Relaxed structures from a DFT study of Nb at the Σ11 (113)[1-10] symmetric tilt grain boundary in bcc Mo

They can include metastable forms and reference structures, such as a clean host or a free molecule. Learned potentials proposed many of the starting structures, and made any amorphous part.

A periodic cell (Mo167Nb), relaxed in r2SCAN with the first 24 atoms held:
168
Lattice="6.6838 7.3892 0 -6.6838 7.3892 0 0 0 27.1508" pbc="T T T"
Mo -1.114 4.393 0.204
Mo 3.342 4.393 0.204
Mo -5.57 7.175 0.159
Mo -1.114 7.175 0.159
Mo 3.342 7.175 0.159
Mo 1.114 11.782 0.204
Mo -1.114 1.754 0.411
Mo -3.342 9.143 0.411
Mo 1.114 9.143 0.411
Mo -3.342 6.43 1.465
Mo 1.114 6.43 1.465
Mo 5.57 6.43 1.465
Mo -3.342 3.718 1.669
Mo 1.114 3.717 1.669
Mo -1.114 11.107 1.669
Mo -5.57 8.432 25.178
Mo -1.114 8.432 25.178
Mo 3.342 8.432 25.178
Mo 1.114 3.627 25.896
Mo -1.114 11.016 25.896
Mo 3.342 11.016 25.896
Mo -3.342 6.364 26.037
Mo 1.114 6.364 26.037
Mo 5.57 6.364 26.037
Mo -5.57 8.521 2.286
Mo -1.114 8.521 2.285
Mo 3.342 8.521 2.285
Mo -1.115 5.723 2.752
Mo 3.341 5.723 2.752
Mo 1.113 13.112 2.751
Mo -1.115 3.081 3.088
Mo -3.343 10.47 3.088
Mo 1.113 10.47 3.088
Mo -3.342 7.8 3.657
Mo 1.114 7.8 3.657
Mo 5.57 7.8 3.658
Mo -3.343 5.055 4.148
Mo 1.113 5.054 4.146
Mo -1.115 12.444 4.147
Mo 1.115 2.416 4.572
Mo -1.113 9.805 4.572
Mo 3.343 9.805 4.572
Mo -5.57 7.1 5.076
Mo -1.114 7.1 5.074
Mo 3.342 7.1 5.074
Mo -1.114 4.415 5.549
Mo 3.342 4.415 5.549
Mo 1.114 11.804 5.55
Mo -1.114 1.748 5.997
Mo -3.341 9.138 5.997
Mo 1.114 9.138 5.996
Mo -3.341 6.443 6.484
Mo 1.115 6.443 6.482
Mo 5.572 6.443 6.484
Mo -3.342 3.752 6.969
Mo 1.115 3.751 6.968
Mo -1.112 11.141 6.969
Mo -5.569 8.457 7.445
Mo -1.113 8.456 7.445
Mo 3.343 8.456 7.445
Mo -1.114 5.756 7.932
Mo 3.345 5.756 7.932
Mo 1.115 13.145 7.935
Mo -1.112 3.09 8.387
Mo -3.339 10.48 8.387
Mo 1.117 10.479 8.39
Mo -3.341 7.804 8.848
Mo 1.116 7.803 8.845
Mo 5.573 7.804 8.848
Mo -3.342 5.085 9.359
Mo 1.115 5.088 9.351
Mo -1.111 12.474 9.359
Mo 1.116 2.46 9.803
Mo -1.109 9.847 9.801
Mo 3.342 9.847 9.801
Mo -1.112 7.092 10.25
Mo 3.344 7.092 10.25
Mo -5.568 7.093 10.253
Mo -1.117 4.426 10.88
Mo 3.351 4.426 10.88
Mo 1.117 11.814 10.888
Mo -1.116 1.775 11.182
Mo -3.335 9.164 11.181
Mo 1.117 9.165 11.187
Mo -3.34 6.36 11.601
Mo 1.117 6.357 11.592
Mo 5.573 6.36 11.601
Mo -3.346 3.779 12.314
Mo 1.116 3.778 12.267
Mo -1.105 11.168 12.314
Mo -5.567 8.444 12.464
Mo -1.107 8.428 12.455
Mo 3.34 8.428 12.455
Mo -3.331 7.626 13.731
Mo 1.118 7.603 13.734
Mo 5.568 7.626 13.732
Mo -1.147 3.016 13.759
Mo -3.305 10.406 13.759
Mo 1.116 10.398 13.777
Mo -1.139 5.655 13.96
Mo 3.37 5.654 13.963
Mo 1.115 13.042 13.979
Mo -5.566 8.341 15.043
Mo -1.109 8.37 15.041
Mo 3.346 8.37 15.04
Nb 1.117 3.71 15.21
Mo -1.106 11.079 15.242
Mo 3.34 11.079 15.242
Mo -3.338 6.275 15.86
Mo 1.117 6.315 15.896
Mo 5.571 6.274 15.86
Mo -1.111 1.684 16.331
Mo -3.339 9.073 16.331
Mo 1.117 9.069 16.331
Mo -1.122 4.33 16.678
Mo 3.356 4.33 16.678
Mo 1.117 11.713 16.667
Mo -5.567 6.991 17.236
Mo -1.115 6.999 17.241
Mo 3.348 6.999 17.24
Mo 1.117 2.342 17.737
Mo -1.108 9.737 17.729
Mo 3.343 9.736 17.729
Mo -3.338 4.988 18.151
Mo 1.115 4.991 18.154
Mo -1.115 12.377 18.151
Mo -3.338 7.691 18.657
Mo 1.116 7.7 18.668
Mo 5.57 7.691 18.657
Mo -1.111 2.989 19.134
Mo -3.34 10.379 19.134
Mo 1.116 10.38 19.131
Mo -1.112 5.657 19.583
Mo 3.344 5.657 19.583
Mo 1.116 13.045 19.58
Mo -5.569 8.352 20.061
Mo -1.113 8.351 20.067
Mo 3.344 8.351 20.067
Mo 1.116 3.655 20.556
Mo -1.114 11.043 20.552
Mo 3.345 11.042 20.552
Mo -3.342 6.337 21.025
Mo 1.115 6.337 21.03
Mo 5.571 6.337 21.025
Mo -1.111 1.648 21.516
Mo -3.341 9.037 21.516
Mo 1.116 9.04 21.519
Mo -1.114 4.314 21.971
Mo 3.343 4.314 21.971
Mo 1.114 11.703 21.97
Mo -5.569 6.988 22.43
Mo -1.113 6.989 22.43
Mo 3.343 6.989 22.43
Mo 1.115 2.318 22.937
Mo -1.113 9.707 22.94
Mo 3.343 9.708 22.94
Mo -3.342 4.942 23.387
Mo 1.113 4.943 23.389
Mo -1.115 12.332 23.387
Mo -3.342 7.699 23.831
Mo 1.114 7.699 23.833
Mo 5.57 7.699 23.832
Mo -1.114 2.978 24.474
Mo -3.342 10.367 24.474
Mo 1.114 10.367 24.475
Mo -1.113 5.625 24.768
Mo 3.343 5.624 24.768
Mo 1.115 13.014 24.767

A periodic cell (Mo167Nb), relaxed in r2SCAN with the first 24 atoms held:
168
Lattice="6.6838 7.3892 0 -6.6838 7.3892 0 0 0 27.1508" pbc="T T T"
Mo -1.114 4.393 0.204
Mo 3.342 4.393 0.204
Mo -5.57 7.175 0.159
Mo -1.114 7.175 0.159
Mo 3.342 7.175 0.159
Mo 1.114 11.782 0.204
Mo -1.114 1.754 0.411
Mo -3.342 9.143 0.411
Mo 1.114 9.143 0.411
Mo -3.342 6.43 1.465
Mo 1.114 6.43 1.465
Mo 5.57 6.43 1.465
Mo -3.342 3.718 1.669
Mo 1.114 3.717 1.669
Mo -1.114 11.107 1.669
Mo -5.57 8.432 25.178
Mo -1.114 8.432 25.178
Mo 3.342 8.432 25.178
Mo 1.114 3.627 25.896
Mo -1.114 11.016 25.896
Mo 3.342 11.016 25.896
Mo -3.342 6.364 26.037
Mo 1.114 6.364 26.037
Mo 5.57 6.364 26.037
Mo -5.57 8.52 2.285
Mo -1.114 8.521 2.285
Mo 3.341 8.521 2.284
Mo -1.115 5.722 2.752
Mo 3.34 5.721 2.752
Mo 1.112 13.111 2.751
Mo -1.116 3.08 3.087
Mo -3.343 10.469 3.086
Mo 1.112 10.469 3.087
Mo -3.342 7.799 3.657
Mo 1.114 7.799 3.657
Mo 5.569 7.799 3.657
Mo -3.344 5.053 4.143
Mo 1.113 5.053 4.146
Mo -1.116 12.443 4.147
Mo 1.114 2.415 4.572
Mo -1.114 9.805 4.572
Mo 3.342 9.804 4.574
Mo -5.571 7.098 5.073
Mo -1.114 7.098 5.073
Mo 3.341 7.098 5.074
Mo -1.114 4.413 5.549
Mo 1.112 11.802 5.549
Mo 3.341 4.413 5.551
Mo -1.114 1.745 5.996
Mo -3.343 9.137 5.992
Mo 1.113 9.135 5.996
Mo -3.342 6.44 6.481
Mo 1.116 6.441 6.483
Mo 5.569 6.441 6.483
Mo -3.342 3.745 6.959
Mo 1.114 3.749 6.968
Mo -1.115 11.138 6.968
Mo -5.571 8.457 7.442
Mo -1.113 8.457 7.442
Mo 3.341 8.453 7.447
Mo -1.112 5.753 7.93
Mo 3.342 5.754 7.933
Mo 1.111 13.142 7.93
Mo -1.115 3.087 8.39
Mo -3.341 10.477 8.391
Mo 1.116 10.477 8.39
Mo -3.342 7.808 8.831
Mo 1.116 7.801 8.847
Mo 5.568 7.801 8.847
Mo -3.342 5.082 9.349
Mo 1.115 5.082 9.359
Mo -1.117 12.471 9.359
Mo 1.115 2.459 9.801
Mo -1.114 9.848 9.801
Mo 3.343 9.851 9.804
Mo -5.578 7.092 10.237
Mo -1.105 7.092 10.237
Mo 3.342 7.091 10.254
Mo -1.107 4.421 10.895
Mo 3.343 4.418 10.893
Mo 1.109 11.81 10.895
Mo -1.111 1.779 11.189
Mo -3.341 9.159 11.19
Mo 1.112 9.168 11.189
Mo -3.342 6.347 11.526
Mo 1.119 6.353 11.603
Mo 5.566 6.353 11.603
Mo -3.342 3.788 12.325
Mo 1.119 3.769 12.32
Mo -1.118 11.159 12.32
Mo -5.585 8.416 12.449
Mo -1.098 8.415 12.449
Mo 3.342 8.431 12.457
Nb -3.341 7.514 13.734
Mo 1.129 7.624 13.732
Mo 5.559 7.623 13.732
Mo -1.109 3.007 13.78
Mo -3.342 10.397 13.779
Mo 1.109 10.396 13.779
Mo -1.055 5.631 14.019
Mo 3.341 5.634 13.983
Mo 1.054 13.02 14.015
Mo -5.581 8.356 15.047
Mo -1.099 8.356 15.047
Mo 3.344 8.371 15.046
Mo 1.122 3.676 15.248
Mo -1.121 11.066 15.247
Mo 3.343 11.078 15.239
Mo -3.341 6.256 15.938
Mo 1.124 6.265 15.86
Mo 5.561 6.265 15.86
Mo -1.11 1.678 16.33
Mo -3.341 9.056 16.331
Mo 1.112 9.067 16.33
Mo -1.107 4.316 16.669
Mo 3.343 4.313 16.672
Mo 1.109 11.705 16.669
Mo -5.58 6.99 17.247
Mo -1.103 6.99 17.247
Mo 3.342 6.99 17.234
Mo 1.117 2.342 17.733
Mo -1.114 9.731 17.733
Mo 3.343 9.737 17.732
Mo -3.342 4.982 18.16
Mo 1.116 4.981 18.154
Mo -1.118 12.37 18.154
Mo -3.342 7.693 18.671
Mo 1.116 7.687 18.656
Mo 5.568 7.687 18.656
Mo -1.115 2.984 19.132
Mo -3.341 10.371 19.132
Mo 1.117 10.373 19.131
Mo -1.111 5.649 19.582
Mo 3.342 5.65 19.581
Mo 1.112 13.039 19.582
Mo -5.572 8.346 20.069
Mo -1.113 8.346 20.069
Mo 3.341 8.343 20.065
Mo 1.115 3.647 20.553
Mo -1.114 11.037 20.553
Mo 3.342 11.035 20.561
Mo -3.342 6.329 21.029
Mo 1.115 6.331 21.028
Mo 5.568 6.331 21.028
Mo -1.113 1.643 21.517
Mo -3.341 9.034 21.52
Mo 1.114 9.032 21.517
Mo -1.114 4.31 21.972
Mo 3.341 4.309 21.971
Mo 1.112 11.699 21.972
Mo -5.57 6.984 22.43
Mo -1.113 6.984 22.43
Mo 3.342 6.985 22.43
Mo 1.114 2.315 22.941
Mo -1.114 9.705 22.941
Mo 3.342 9.704 22.938
Mo -3.343 4.94 23.39
Mo 1.113 4.94 23.388
Mo -1.115 12.329 23.387
Mo -3.342 7.697 23.832
Mo 1.114 7.697 23.832
Mo 5.569 7.697 23.832
Mo -1.115 2.976 24.473
Mo -3.343 10.365 24.475
Mo 1.113 10.365 24.473
Mo -1.113 5.623 24.768
Mo 3.343 5.623 24.767
Mo 1.114 13.012 24.768

A slab (Mo167Nb), relaxed in r2SCAN with the first 24 atoms held:
168
Lattice="6.6838 7.3892 0 -6.6838 7.3892 0 0 0 38.97" pbc="T T F"
Mo -5.569 8.437 18.043
Mo -1.113 8.437 18.043
Mo 3.343 8.437 18.043
Mo 1.115 3.625 18.766
Mo -1.113 11.015 18.766
Mo 3.343 11.015 18.766
Mo -3.341 6.361 18.899
Mo 1.115 6.361 18.899
Mo 5.571 6.361 18.899
Mo -1.113 4.411 20.211
Mo 3.343 4.411 20.211
Mo -5.569 7.198 20.186
Mo -1.113 7.197 20.186
Mo 3.343 7.198 20.186
Mo 1.115 11.8 20.211
Mo -1.113 1.77 20.384
Mo -3.341 9.159 20.384
Mo 1.115 9.159 20.384
Mo -3.341 6.44 21.475
Mo 1.115 6.44 21.475
Mo 5.571 6.44 21.475
Mo -3.341 3.725 21.682
Mo 1.115 3.724 21.682
Mo -1.113 11.114 21.682
Mo -3.367 7.726 6.516
Mo 1.134 7.726 6.517
Mo 5.568 7.689 6.518
Mo -1.116 2.859 6.933
Mo -3.355 10.3 6.933
Mo 1.123 10.301 6.933
Nb -1.117 5.629 7.222
Mo 3.34 5.591 7.365
Mo 1.112 12.98 7.364
Mo -5.574 8.317 7.706
Mo -1.115 8.341 7.702
Mo 3.344 8.317 7.706
Mo 1.101 3.621 8.157
Mo -1.115 11.008 8.151
Mo 3.353 11.011 8.157
Mo 5.569 6.343 8.616
Mo -3.357 6.354 8.618
Mo 1.127 6.355 8.618
Mo -1.114 1.679 9.156
Mo -3.341 9.082 9.156
Mo 1.114 9.083 9.157
Mo -1.113 4.366 9.607
Mo 3.343 4.365 9.609
Mo 1.114 11.755 9.609
Mo -5.564 7.038 10.104
Mo -1.114 7.031 10.08
Mo 3.336 7.038 10.104
Mo 1.117 2.32 10.556
Mo -1.114 9.712 10.556
Mo 3.34 9.71 10.555
Mo -3.34 4.995 11.034
Mo 1.112 4.996 11.034
Mo -1.114 12.383 11.034
Mo -3.341 7.678 11.519
Mo 1.112 7.678 11.519
Mo 5.569 7.68 11.522
Mo -1.114 2.986 11.999
Mo -3.343 10.37 12.008
Mo 1.115 10.37 12.008
Mo -1.114 5.663 12.469
Mo 3.339 5.66 12.466
Mo 1.116 13.05 12.466
Mo -5.57 8.358 12.941
Mo -1.114 8.355 12.94
Mo 3.343 8.358 12.941
Mo 1.113 3.648 13.4
Mo -1.114 11.039 13.403
Mo 3.344 11.038 13.4
Mo -3.342 6.341 13.879
Mo 1.115 6.341 13.879
Mo 5.571 6.341 13.879
Mo -1.114 1.651 14.374
Mo -3.342 9.039 14.37
Mo 1.115 9.039 14.37
Mo -1.114 4.32 14.836
Mo 3.342 4.32 14.841
Mo 1.114 11.709 14.841
Mo -5.569 6.996 15.295
Mo -1.114 6.999 15.295
Mo 3.342 6.997 15.295
Mo 1.114 2.322 15.809
Mo -1.113 9.71 15.809
Mo 3.343 9.711 15.809
Mo -3.341 4.941 16.244
Mo 1.114 4.941 16.244
Mo -1.114 12.331 16.246
Mo -3.342 7.696 16.694
Mo 1.114 7.696 16.694
Mo 5.57 7.695 16.693
Mo -1.114 2.978 17.34
Mo -3.342 10.367 17.335
Mo 1.113 10.367 17.335
Mo -1.113 5.625 17.64
Mo 3.343 5.626 17.642
Mo 1.115 13.016 17.642
Mo -5.568 8.526 22.312
Mo -1.112 8.526 22.312
Mo 3.344 8.526 22.312
Mo -1.113 5.726 22.774
Mo 3.342 5.726 22.774
Mo 1.114 13.116 22.773
Mo -1.113 3.087 23.093
Mo -3.341 10.476 23.093
Mo 1.115 10.476 23.093
Mo -3.341 7.811 23.676
Mo 1.115 7.811 23.676
Mo 5.571 7.811 23.676
Mo -3.341 5.068 24.159
Mo 1.115 5.068 24.159
Mo -1.113 12.457 24.159
Mo 1.116 2.426 24.593
Mo -1.112 9.815 24.593
Mo 3.344 9.815 24.593
Mo -5.568 7.111 25.1
Mo -1.112 7.111 25.1
Mo 3.344 7.111 25.1
Mo -1.114 4.419 25.574
Mo 3.342 4.419 25.574
Mo 1.114 11.808 25.574
Mo -1.112 1.756 26.015
Mo -3.34 9.145 26.015
Mo 1.116 9.145 26.015
Mo -3.34 6.448 26.492
Mo 1.115 6.448 26.492
Mo 5.571 6.448 26.492
Mo -3.34 3.764 26.972
Mo 1.116 3.764 26.972
Mo -1.112 11.153 26.972
Mo -5.568 8.457 27.46
Mo -1.112 8.457 27.459
Mo 3.343 8.457 27.46
Mo -1.112 5.778 27.945
Mo 3.344 5.778 27.945
Mo 1.116 13.167 27.945
Mo -1.112 3.103 28.414
Mo -3.34 10.492 28.414
Mo 1.116 10.492 28.414
Mo -3.34 7.826 28.868
Mo 1.116 7.826 28.868
Mo 5.572 7.826 28.868
Mo -3.34 5.153 29.364
Mo 1.116 5.153 29.364
Mo -1.112 12.542 29.364
Mo 1.116 2.471 29.816
Mo -1.112 9.86 29.816
Mo 3.344 9.86 29.816
Mo -5.569 7.129 30.364
Mo -1.113 7.129 30.364
Mo 3.343 7.129 30.364
Mo -1.114 4.401 30.817
Mo 3.342 4.401 30.817
Mo 1.114 11.79 30.817
Mo -1.113 1.716 31.27
Mo -3.341 9.105 31.27
Mo 1.115 9.105 31.27
Mo -3.341 6.385 31.605
Mo 1.115 6.385 31.605
Mo 5.571 6.385 31.605
Mo 1.114 3.683 32.036
Mo -1.114 11.073 32.036
Mo 3.342 11.073 32.036
Mo -5.57 8.509 32.46
Mo -1.114 8.509 32.46
Mo 3.342 8.509 32.46

A slab (Mo167Nb), relaxed in r2SCAN with the first 24 atoms held:
168
Lattice="6.6838 7.3892 0 -6.6838 7.3892 0 0 0 38.97" pbc="T T F"
Mo -5.569 8.437 18.043
Mo -1.113 8.437 18.043
Mo 3.343 8.437 18.043
Mo 1.115 3.625 18.766
Mo -1.113 11.015 18.766
Mo 3.343 11.015 18.766
Mo -3.341 6.361 18.899
Mo 1.115 6.361 18.899
Mo 5.571 6.361 18.899
Mo -1.113 4.411 20.211
Mo 3.343 4.411 20.211
Mo -5.569 7.198 20.186
Mo -1.113 7.197 20.186
Mo 3.343 7.198 20.186
Mo 1.115 11.8 20.211
Mo -1.113 1.77 20.384
Mo -3.341 9.159 20.384
Mo 1.115 9.159 20.384
Mo -3.341 6.44 21.475
Mo 1.115 6.44 21.475
Mo 5.571 6.44 21.475
Mo -3.341 3.725 21.682
Mo 1.115 3.724 21.682
Mo -1.113 11.114 21.682
Mo -3.327 7.731 6.513
Mo 1.129 7.731 6.513
Mo 5.585 7.731 6.513
Mo -1.1 2.905 6.933
Mo -3.327 10.294 6.933
Mo 1.129 10.294 6.933
Mo -1.099 5.604 7.366
Mo 3.357 5.603 7.366
Mo 1.129 12.993 7.366
Mo -5.554 8.33 7.699
Mo -1.098 8.33 7.699
Mo 3.358 8.329 7.699
Mo 1.13 3.624 8.157
Mo -1.098 11.013 8.157
Mo 3.358 11.013 8.157
Mo -3.326 6.353 8.604
Mo 1.129 6.353 8.604
Mo 5.585 6.353 8.604
Mo -1.098 1.694 9.157
Mo -3.326 9.083 9.157
Mo 1.13 9.083 9.157
Mo -1.098 4.375 9.605
Mo 3.358 4.375 9.605
Mo 1.13 11.764 9.605
Mo -5.555 7.046 10.103
Mo -1.099 7.046 10.103
Mo 3.357 7.046 10.103
Mo 1.129 2.327 10.552
Mo -1.099 9.716 10.552
Mo 3.357 9.716 10.552
Mo -3.328 5.001 11.035
Mo 1.128 5.001 11.035
Mo -1.1 12.391 11.035
Mo -3.329 7.682 11.515
Mo 1.127 7.682 11.515
Mo 5.583 7.682 11.515
Mo -1.101 2.987 12.008
Mo -3.329 10.376 12.008
Mo 1.127 10.376 12.008
Mo -1.103 5.666 12.465
Mo 3.353 5.665 12.465
Mo 1.125 13.055 12.465
Mo -5.558 8.362 12.944
Mo -1.102 8.361 12.944
Mo 3.354 8.361 12.944
Mo 1.125 3.652 13.401
Mo -1.104 11.041 13.401
Mo 3.352 11.041 13.401
Mo -3.332 6.345 13.88
Mo 1.124 6.345 13.88
Mo 5.58 6.345 13.88
Mo -1.104 1.653 14.369
Mo -3.332 9.042 14.369
Mo 1.124 9.042 14.369
Mo -1.106 4.323 14.841
Mo 3.35 4.323 14.841
Mo 1.122 11.712 14.841
Mo -5.562 7 15.294
Mo -1.106 7 15.293
Mo 3.35 7 15.294
Mo 1.121 2.324 15.811
Mo -1.107 9.713 15.811
Mo 3.349 9.713 15.811
Mo -3.337 4.944 16.243
Mo 1.119 4.944 16.243
Mo -1.109 12.333 16.243
Mo -3.337 7.697 16.695
Mo 1.119 7.697 16.695
Mo 5.574 7.697 16.695
Mo -1.111 2.979 17.334
Mo -3.339 10.368 17.334
Mo 1.117 10.368 17.334
Mo -1.11 5.627 17.642
Mo 3.345 5.627 17.643
Mo 1.117 13.016 17.643
Mo -5.568 8.526 22.313
Mo -1.112 8.526 22.313
Mo 3.344 8.527 22.313
Mo -1.113 5.726 22.773
Mo 3.342 5.726 22.773
Mo 1.115 13.116 22.771
Mo -1.112 3.086 23.094
Mo -3.34 10.475 23.094
Mo 1.115 10.476 23.094
Mo -3.34 7.81 23.676
Mo 1.116 7.811 23.675
Mo 5.572 7.81 23.676
Mo -3.34 5.067 24.16
Mo 1.116 5.066 24.159
Mo -1.112 12.456 24.16
Mo 1.117 2.425 24.593
Mo -1.111 9.814 24.592
Mo 3.345 9.814 24.592
Mo -5.567 7.11 25.102
Mo -1.111 7.11 25.1
Mo 3.344 7.11 25.1
Mo -1.112 4.417 25.572
Mo 3.344 4.417 25.572
Mo 1.116 11.808 25.571
Mo -1.112 1.754 26.015
Mo -3.338 9.143 26.015
Mo 1.117 9.143 26.015
Mo -3.339 6.446 26.493
Mo 1.117 6.446 26.49
Mo 5.573 6.446 26.493
Mo -3.338 3.761 26.976
Mo 1.117 3.758 26.975
Mo -1.112 11.151 26.975
Mo -5.567 8.458 27.459
Mo -1.11 8.455 27.46
Mo 3.345 8.455 27.46
Mo -1.11 5.773 27.944
Mo 3.345 5.773 27.944
Mo 1.118 13.166 27.948
Mo -1.11 3.1 28.411
Mo -3.339 10.49 28.411
Mo 1.118 10.492 28.414
Mo -3.337 7.822 28.866
Mo 1.118 7.821 28.866
Mo 5.573 7.822 28.866
Mo -3.335 5.148 29.366
Mo 1.117 5.147 29.359
Mo -1.114 12.536 29.365
Mo 1.117 2.456 29.838
Mo -1.115 9.857 29.816
Mo 3.35 9.857 29.816
Mo -5.567 7.12 30.348
Mo -1.106 7.124 30.362
Mo 3.339 7.124 30.362
Mo -1.111 4.398 30.817
Mo 3.343 4.398 30.817
Mo 1.116 11.782 30.822
Mo -1.126 1.717 31.254
Mo -3.324 9.108 31.254
Mo 1.117 9.107 31.269
Mo -3.333 6.385 31.601
Mo 1.116 6.373 31.6
Mo 5.567 6.384 31.6
Mo 1.116 3.705 32.039
Mo -1.109 11.073 32.042
Mo 3.341 11.073 32.042
Mo -1.1 8.509 32.459
Mo 3.332 8.508 32.459
Nb -5.568 8.447 32.55

A slab (Mo167Nb), relaxed in r2SCAN with the first 24 atoms held:
168
Lattice="6.6838 7.3892 0 -6.6838 7.3892 0 0 0 38.97" pbc="T T F"
Mo -5.569 8.437 18.043
Mo -1.113 8.437 18.043
Mo 3.343 8.437 18.043
Mo 1.115 3.625 18.766
Mo -1.113 11.015 18.766
Mo 3.343 11.015 18.766
Mo -3.341 6.361 18.899
Mo 1.115 6.361 18.899
Mo 5.571 6.361 18.899
Mo -1.113 4.411 20.211
Mo 3.343 4.411 20.211
Mo -5.569 7.198 20.186
Mo -1.113 7.197 20.186
Mo 3.343 7.198 20.186
Mo 1.115 11.8 20.211
Mo -1.113 1.77 20.384
Mo -3.341 9.159 20.384
Mo 1.115 9.159 20.384
Mo -3.341 6.44 21.475
Mo 1.115 6.44 21.475
Mo 5.571 6.44 21.475
Mo -3.341 3.725 21.682
Mo 1.115 3.724 21.682
Mo -1.113 11.114 21.682
Mo -3.345 7.672 6.523
Mo 1.113 7.732 6.511
Mo 5.565 7.732 6.511
Nb -3.345 10.289 6.797
Mo -1.117 2.896 6.931
Mo 1.111 10.284 6.931
Mo -1.109 5.598 7.364
Mo 3.339 5.619 7.389
Mo 1.104 12.988 7.365
Mo -5.567 8.328 7.706
Mo -1.121 8.328 7.706
Mo 3.34 8.336 7.696
Mo 1.098 3.618 8.168
Mo -1.101 11.007 8.168
Mo 3.341 11.006 8.16
Mo -3.343 6.341 8.611
Mo 1.114 6.351 8.606
Mo 5.567 6.35 8.606
Mo -1.116 1.686 9.159
Mo -3.342 9.07 9.162
Mo 1.116 9.076 9.159
Mo -1.109 4.369 9.605
Mo 3.342 4.35 9.589
Mo 1.11 11.758 9.605
Mo -5.574 7.038 10.103
Mo -1.11 7.037 10.103
Mo 3.342 7.04 10.106
Mo 1.115 2.32 10.553
Mo -1.115 9.709 10.554
Mo 3.342 9.712 10.552
Mo -3.342 4.998 11.04
Mo 1.115 4.996 11.038
Mo -1.115 12.386 11.038
Mo -3.343 7.682 11.508
Mo 1.114 7.678 11.516
Mo 5.568 7.678 11.516
Mo -1.113 2.981 12.008
Mo -3.342 10.374 12.011
Mo 1.112 10.371 12.008
Mo -1.115 5.663 12.463
Mo 3.341 5.66 12.46
Mo 1.114 13.052 12.463
Mo -5.568 8.358 12.943
Mo -1.115 8.358 12.943
Mo 3.342 8.359 12.946
Mo 1.113 3.649 13.401
Mo -1.113 11.038 13.401
Mo 3.342 11.038 13.4
Mo -3.341 6.341 13.885
Mo 1.114 6.342 13.88
Mo 5.57 6.342 13.88
Mo -1.114 1.65 14.369
Mo -3.342 9.039 14.365
Mo 1.114 9.039 14.369
Mo -1.113 4.32 14.843
Mo 3.342 4.321 14.843
Mo 1.113 11.709 14.843
Mo -5.57 6.998 15.294
Mo -1.114 6.998 15.294
Mo 3.342 6.997 15.293
Mo 1.115 2.321 15.811
Mo -1.113 9.711 15.811
Mo 3.343 9.712 15.812
Mo -3.342 4.943 16.242
Mo 1.114 4.943 16.244
Mo -1.114 12.332 16.244
Mo -3.342 7.697 16.698
Mo 1.115 7.697 16.695
Mo 5.569 7.697 16.695
Mo -1.114 2.979 17.332
Mo -3.342 10.367 17.332
Mo 1.114 10.368 17.332
Mo -1.113 5.626 17.643
Mo 3.343 5.626 17.644
Mo 1.115 13.015 17.643
Mo -5.568 8.526 22.312
Mo -1.112 8.527 22.312
Mo 3.344 8.526 22.312
Mo -1.114 5.726 22.774
Mo 3.342 5.726 22.774
Mo 1.114 13.116 22.774
Mo -1.113 3.087 23.093
Mo -3.341 10.476 23.093
Mo 1.115 10.476 23.093
Mo -3.341 7.811 23.676
Mo 1.115 7.811 23.676
Mo 5.571 7.811 23.676
Mo -3.341 5.068 24.159
Mo 1.115 5.068 24.159
Mo -1.113 12.458 24.159
Mo 1.116 2.426 24.593
Mo -1.112 9.815 24.593
Mo 3.344 9.815 24.593
Mo -5.568 7.112 25.1
Mo -1.112 7.112 25.1
Mo 3.344 7.112 25.101
Mo -1.114 4.419 25.574
Mo 3.342 4.419 25.574
Mo 1.114 11.808 25.574
Mo -1.112 1.757 26.015
Mo -3.34 9.146 26.015
Mo 1.116 9.146 26.015
Mo -3.34 6.448 26.492
Mo 1.115 6.448 26.493
Mo 5.571 6.448 26.493
Mo -3.34 3.764 26.973
Mo 1.115 3.764 26.973
Mo -1.112 11.154 26.973
Mo -5.568 8.457 27.46
Mo -1.113 8.457 27.46
Mo 3.343 8.457 27.46
Mo -1.112 5.778 27.945
Mo 3.344 5.778 27.945
Mo 1.116 13.168 27.945
Mo -1.112 3.104 28.415
Mo -3.34 10.493 28.415
Mo 1.116 10.493 28.415
Mo -3.34 7.827 28.869
Mo 1.116 7.827 28.869
Mo 5.572 7.827 28.869
Mo -3.34 5.154 29.365
Mo 1.116 5.154 29.365
Mo -1.112 12.543 29.365
Mo 1.116 2.472 29.816
Mo -1.112 9.861 29.816
Mo 3.343 9.861 29.816
Mo -5.569 7.13 30.364
Mo -1.113 7.13 30.364
Mo 3.342 7.13 30.364
Mo -1.114 4.402 30.817
Mo 3.342 4.402 30.817
Mo 1.114 11.791 30.817
Mo -1.113 1.717 31.27
Mo -3.341 9.106 31.27
Mo 1.115 9.106 31.27
Mo -3.341 6.386 31.605
Mo 1.115 6.386 31.605
Mo 5.571 6.386 31.605
Mo 1.114 3.685 32.037
Mo -1.114 11.074 32.037
Mo 3.342 11.074 32.036
Mo -5.57 8.511 32.46
Mo -1.114 8.511 32.46
Mo 3.342 8.511 32.46
